Relaxed structures from a DFT study of Al(Me-amd)I2 adsorbed on Al-terminated θ-CuAl2(001)

They can include metastable forms and reference structures, such as a clean host or a free molecule. Learned potentials proposed many of the starting structures, and made any amorphous part.

A slab (Al65C4Cu24H9I2N2), relaxed in rev-vdW-DF2 with the first 48 atoms held:
106
Lattice="12.0884 0 0 0 12.0884 0 0 0 25" pbc="T T F"
Al 3.979 0.957 6
Al 10.023 0.957 6
Al 0.957 2.065 6
Al 7.001 2.065 6
Al 5.088 3.979 6
Al 11.132 3.979 6
Al 2.065 5.088 6
Al 8.11 5.088 6
Al 3.979 7.001 6
Al 10.023 7.001 6
Al 0.957 8.11 6
Al 7.001 8.11 6
Al 5.088 10.023 6
Al 11.132 10.023 6
Al 2.065 11.132 6
Al 8.11 11.132 6
Cu 0 0 7.218
Cu 6.044 0 7.218
Cu 3.022 3.022 7.218
Cu 9.066 3.022 7.218
Cu 0 6.044 7.218
Cu 6.044 6.044 7.218
Cu 3.022 9.066 7.218
Cu 9.066 9.066 7.218
Al 2.065 0.957 8.435
Al 8.11 0.957 8.435
Al 5.088 2.065 8.435
Al 11.132 2.065 8.435
Al 0.957 3.979 8.435
Al 7.001 3.979 8.435
Al 3.979 5.088 8.435
Al 10.023 5.088 8.435
Al 2.065 7.001 8.435
Al 8.11 7.001 8.435
Al 5.088 8.11 8.435
Al 11.132 8.11 8.435
Al 0.957 10.023 8.435
Al 7.001 10.023 8.435
Al 3.979 11.132 8.435
Al 10.023 11.132 8.435
Cu 0 0 9.653
Cu 6.044 0 9.653
Cu 3.022 3.022 9.653
Cu 9.066 3.022 9.653
Cu 0 6.044 9.653
Cu 6.044 6.044 9.653
Cu 3.022 9.066 9.653
Cu 9.066 9.066 9.653
Al 3.932 6.971 10.732
Al 3.949 0.925 10.759
Al 10.02 0.934 10.82
Al 0.953 2.075 10.818
Al 7.001 2.069 10.81
Al 5.103 3.942 10.788
Al 11.147 3.975 10.813
Al 2.067 5.1 10.792
Al 8.145 5.088 10.812
Al 10.026 7.013 10.829
Al 6.949 8.143 10.838
Al 11.143 10.003 10.792
Al 8.121 11.124 10.817
Al 0.964 8.136 10.865
Al 5.04 10.02 10.939
Al 2.063 11.107 10.89
Cu 0.015 0.029 12.114
Cu 6.095 0.021 12.078
Cu 3.002 3.035 12.096
Cu 9.077 3.008 12.12
Cu 6.092 5.961 12.083
Cu 0.005 6.085 12.129
Cu 9.009 9.062 12.141
Cu 2.985 9.126 12.347
Al 3.928 5.116 12.995
Al 2.159 0.917 13.055
Al 8.195 0.891 13.086
Al 5.054 2.057 13.086
Al 11.175 2.116 13.101
Al 6.956 3.862 13.091
Al 0.927 3.985 13.102
Al 10.051 5.068 13.138
Al 8.19 6.898 13.054
Al 4.967 7.799 13.079
Al 11.181 8.227 13.074
Al 6.916 10.005 13.101
Al 10.049 11.106 13.125
Al 2.031 6.932 13.222
Al 4.123 11.307 13.234
Al 0.858 10.151 13.314
N 5.093 8.316 14.934
Al 3.305 9.213 14.937
C 5.848 9.646 14.924
N 4.693 10.621 15.023
H 5.72 0.276 15.703
H 6.573 6.959 15.677
H 4.887 6.396 15.75
H 3.952 0.283 15.921
C 5.535 7.275 15.88
H 7.637 9.003 15.95
H 7.351 10.742 16.032
I 1.319 10.938 16.019
C 4.85 11.739 15.971
I 1.889 7.167 16.093
C 6.85 9.764 16.063
H 5.455 7.6 16.928
H 4.963 11.394 17.01
H 6.396 9.643 17.062

A slab (Al65C4Cu24H9I2N2), relaxed in rev-vdW-DF2 with the first 48 atoms held:
106
Lattice="12.0884 0 0 0 12.0884 0 0 0 25" pbc="T T F"
Al 3.979 0.957 6
Al 10.023 0.957 6
Al 0.957 2.065 6
Al 7.001 2.065 6
Al 5.088 3.979 6
Al 11.132 3.979 6
Al 2.065 5.088 6
Al 8.11 5.088 6
Al 3.979 7.001 6
Al 10.023 7.001 6
Al 0.957 8.11 6
Al 7.001 8.11 6
Al 5.088 10.023 6
Al 11.132 10.023 6
Al 2.065 11.132 6
Al 8.11 11.132 6
Cu 0 0 7.218
Cu 6.044 0 7.218
Cu 3.022 3.022 7.218
Cu 9.066 3.022 7.218
Cu 0 6.044 7.218
Cu 6.044 6.044 7.218
Cu 3.022 9.066 7.218
Cu 9.066 9.066 7.218
Al 2.065 0.957 8.435
Al 8.11 0.957 8.435
Al 5.088 2.065 8.435
Al 11.132 2.065 8.435
Al 0.957 3.979 8.435
Al 7.001 3.979 8.435
Al 3.979 5.088 8.435
Al 10.023 5.088 8.435
Al 2.065 7.001 8.435
Al 8.11 7.001 8.435
Al 5.088 8.11 8.435
Al 11.132 8.11 8.435
Al 0.957 10.023 8.435
Al 7.001 10.023 8.435
Al 3.979 11.132 8.435
Al 10.023 11.132 8.435
Cu 0 0 9.653
Cu 6.044 0 9.653
Cu 3.022 3.022 9.653
Cu 9.066 3.022 9.653
Cu 0 6.044 9.653
Cu 6.044 6.044 9.653
Cu 3.022 9.066 9.653
Cu 9.066 9.066 9.653
Al 3.959 0.94 10.758
Al 0.956 2.094 10.82
Al 6.97 2.078 10.819
Al 11.136 3.98 10.768
Al 8.105 5.066 10.847
Al 3.928 6.945 10.778
Al 10.019 6.968 10.825
Al 0.961 8.091 10.833
Al 6.985 8.126 10.797
Al 5.088 10.019 10.813
Al 11.158 10.007 10.801
Al 8.122 11.149 10.812
Al 2.063 11.152 10.799
Al 10.022 0.984 10.867
Al 5.074 3.958 10.864
Al 2.026 5.022 10.919
Cu 6.023 0.004 12.138
Cu 12.069 0.058 12.113
Cu 3.024 2.995 12.128
Cu 6.046 6.031 12.082
Cu 2.992 9.048 12.123
Cu 9.078 9.048 12.11
Cu 9.033 3.012 12.183
Cu 0.019 5.997 12.176
Al 11.373 2.409 13.035
Al 5.122 8.148 13.035
Al 3.847 11.161 13.023
Al 8.158 0.854 13.093
Al 6.816 3.815 13.082
Al 9.996 5.105 13.132
Al 2.143 6.927 13.081
Al 8.131 6.957 13.085
Al 11.184 8.145 13.094
Al 6.991 9.982 13.104
Al 0.911 10.056 13.122
Al 10.031 11.116 13.12
Al 4.039 5.107 13.219
Al 1.933 0.959 13.29
Al 4.676 1.677 13.331
Al 1.323 4.191 13.662
C 5.755 3.599 14.964
N 4.737 4.698 15.007
N 4.844 2.369 15.123
H 5.972 6.416 15.336
Al 3.219 3.52 15.563
H 4.235 6.611 15.707
H 6.252 0.902 15.819
C 5.085 5.913 15.762
I 1.49 1.041 15.934
H 7.417 4.61 15.918
H 7.51 2.849 15.992
H 4.53 0.529 16.087
C 5.276 1.336 16.096
C 6.815 3.699 16.054
H 5.262 5.697 16.825
H 5.33 1.733 17.12
H 6.381 3.723 17.068
I 3.033 3.995 18.088

A slab (Al65C4Cu24H9I2N2), relaxed in rev-vdW-DF2 with the first 48 atoms held:
106
Lattice="12.0884 0 0 0 12.0884 0 0 0 25" pbc="T T F"
Al 3.979 0.957 6
Al 10.023 0.957 6
Al 0.957 2.065 6
Al 7.001 2.065 6
Al 5.088 3.979 6
Al 11.132 3.979 6
Al 2.065 5.088 6
Al 8.11 5.088 6
Al 3.979 7.001 6
Al 10.023 7.001 6
Al 0.957 8.11 6
Al 7.001 8.11 6
Al 5.088 10.023 6
Al 11.132 10.023 6
Al 2.065 11.132 6
Al 8.11 11.132 6
Cu 0 0 7.218
Cu 6.044 0 7.218
Cu 3.022 3.022 7.218
Cu 9.066 3.022 7.218
Cu 0 6.044 7.218
Cu 6.044 6.044 7.218
Cu 3.022 9.066 7.218
Cu 9.066 9.066 7.218
Al 2.065 0.957 8.435
Al 8.11 0.957 8.435
Al 5.088 2.065 8.435
Al 11.132 2.065 8.435
Al 0.957 3.979 8.435
Al 7.001 3.979 8.435
Al 3.979 5.088 8.435
Al 10.023 5.088 8.435
Al 2.065 7.001 8.435
Al 8.11 7.001 8.435
Al 5.088 8.11 8.435
Al 11.132 8.11 8.435
Al 0.957 10.023 8.435
Al 7.001 10.023 8.435
Al 3.979 11.132 8.435
Al 10.023 11.132 8.435
Cu 0 0 9.653
Cu 6.044 0 9.653
Cu 3.022 3.022 9.653
Cu 9.066 3.022 9.653
Cu 0 6.044 9.653
Cu 6.044 6.044 9.653
Cu 3.022 9.066 9.653
Cu 9.066 9.066 9.653
Al 3.969 0.93 10.802
Al 10.014 0.933 10.816
Al 0.961 2.072 10.849
Al 6.987 2.064 10.815
Al 5.097 3.961 10.806
Al 11.153 3.972 10.81
Al 2.074 5.091 10.809
Al 8.125 5.087 10.807
Al 3.962 6.977 10.762
Al 10.018 6.994 10.809
Al 0.954 8.133 10.841
Al 6.939 8.136 10.821
Al 11.14 10.016 10.792
Al 2.086 11.134 10.794
Al 8.107 11.132 10.822
Al 5.055 10.025 10.888
Cu 0.013 0.031 12.114
Cu 3.002 2.99 12.133
Cu 9.07 2.999 12.109
Cu 6.047 6.034 12.117
Cu 0.005 6.084 12.135
Cu 9.012 9.064 12.128
Cu 6.015 12.067 12.129
Cu 3.038 9.047 12.163
Al 8.222 6.88 13.004
Al 6.871 9.909 13.028
Al 2.22 0.774 13.061
Al 8.161 0.884 13.078
Al 5.12 2.105 13.072
Al 11.175 2.124 13.094
Al 6.994 3.933 13.101
Al 0.934 3.995 13.129
Al 10.059 5.038 13.144
Al 3.903 5.08 13.06
Al 11.153 8.22 13.064
Al 0.942 10.065 13.102
Al 10.037 11.122 13.118
Al 2.032 6.986 13.19
Al 4.764 7.72 13.322
Al 4.054 10.996 13.382
C 6.051 9.568 14.95
N 5.329 8.213 15.159
N 4.847 10.516 15.189
H 5.92 0.271 15.342
H 6.991 6.853 15.307
H 7.986 9.04 15.747
H 7.645 10.767 15.791
H 5.429 6.247 15.898
C 6.075 7.137 15.855
C 7.191 9.776 15.942
C 5.163 11.782 15.898
H 4.245 0.297 15.951
I 1.676 7.974 16.065
Al 3.989 9.108 16.193
H 6.349 7.422 16.882
H 5.52 11.606 16.922
H 6.888 9.691 17
I 4.359 9.361 18.685

A slab (Al65C4Cu24H9I2N2), relaxed in rev-vdW-DF2 with the first 48 atoms held:
106
Lattice="12.0884 0 0 0 12.0884 0 0 0 25" pbc="T T F"
Al 3.979 0.957 6
Al 10.023 0.957 6
Al 0.957 2.065 6
Al 7.001 2.065 6
Al 5.088 3.979 6
Al 11.132 3.979 6
Al 2.065 5.088 6
Al 8.11 5.088 6
Al 3.979 7.001 6
Al 10.023 7.001 6
Al 0.957 8.11 6
Al 7.001 8.11 6
Al 5.088 10.023 6
Al 11.132 10.023 6
Al 2.065 11.132 6
Al 8.11 11.132 6
Cu 0 0 7.218
Cu 6.044 0 7.218
Cu 3.022 3.022 7.218
Cu 9.066 3.022 7.218
Cu 0 6.044 7.218
Cu 6.044 6.044 7.218
Cu 3.022 9.066 7.218
Cu 9.066 9.066 7.218
Al 2.065 0.957 8.435
Al 8.11 0.957 8.435
Al 5.088 2.065 8.435
Al 11.132 2.065 8.435
Al 0.957 3.979 8.435
Al 7.001 3.979 8.435
Al 3.979 5.088 8.435
Al 10.023 5.088 8.435
Al 2.065 7.001 8.435
Al 8.11 7.001 8.435
Al 5.088 8.11 8.435
Al 11.132 8.11 8.435
Al 0.957 10.023 8.435
Al 7.001 10.023 8.435
Al 3.979 11.132 8.435
Al 10.023 11.132 8.435
Cu 0 0 9.653
Cu 6.044 0 9.653
Cu 3.022 3.022 9.653
Cu 9.066 3.022 9.653
Cu 0 6.044 9.653
Cu 6.044 6.044 9.653
Cu 3.022 9.066 9.653
Cu 9.066 9.066 9.653
Al 3.969 0.951 10.809
Al 9.997 0.962 10.816
Al 0.932 2.088 10.803
Al 6.991 2.07 10.789
Al 5.12 3.962 10.81
Al 2.072 5.1 10.816
Al 8.107 5.111 10.82
Al 3.974 6.99 10.777
Al 9.992 6.994 10.793
Al 0.938 8.127 10.799
Al 5.112 9.969 10.806
Al 11.13 10.014 10.819
Al 2.069 11.143 10.814
Al 8.11 11.146 10.819
Al 11.119 3.991 10.857
Al 7.009 8.086 10.883
Cu 3.029 3.017 12.116
Cu 9.066 3.067 12.14
Cu 12.066 6.028 12.128
Cu 3.043 9.06 12.136
Cu 9.047 9.081 12.117
Cu 6.036 12.05 12.118
Cu 12.068 12.087 12.111
Cu 6.075 6.063 12.169
Al 6.851 9.903 13.008
Al 3.869 11.242 13.016
Al 2.019 0.981 13.134
Al 8.071 1.002 13.131
Al 5.164 2.098 13.055
Al 11.151 2.085 13.11
Al 0.928 3.929 13.104
Al 3.934 5.071 13.073
Al 9.858 5.274 13.072
Al 2.037 6.965 13.075
Al 11.151 8.132 13.072
Al 0.911 9.993 13.095
Al 9.936 11.227 13.066
Al 6.999 3.975 13.163
Al 8.043 7.156 13.395
Al 4.726 7.726 13.358
C 6.539 9.112 14.944
N 7.592 8.017 15.196
N 5.251 8.264 15.186
H 9.353 9.233 15.298
H 3.759 9.806 15.305
H 7.593 10.826 15.737
H 5.841 11.01 15.708
H 9.51 7.578 15.942
C 8.838 8.447 15.876
C 4.126 8.939 15.883
C 6.647 10.288 15.91
H 3.295 8.223 15.965
I 6.555 4.49 16.113
Al 6.325 7.043 16.235
H 8.646 8.814 16.895
H 4.402 9.269 16.893
H 6.602 10.002 16.974
I 6.19 7.529 18.715
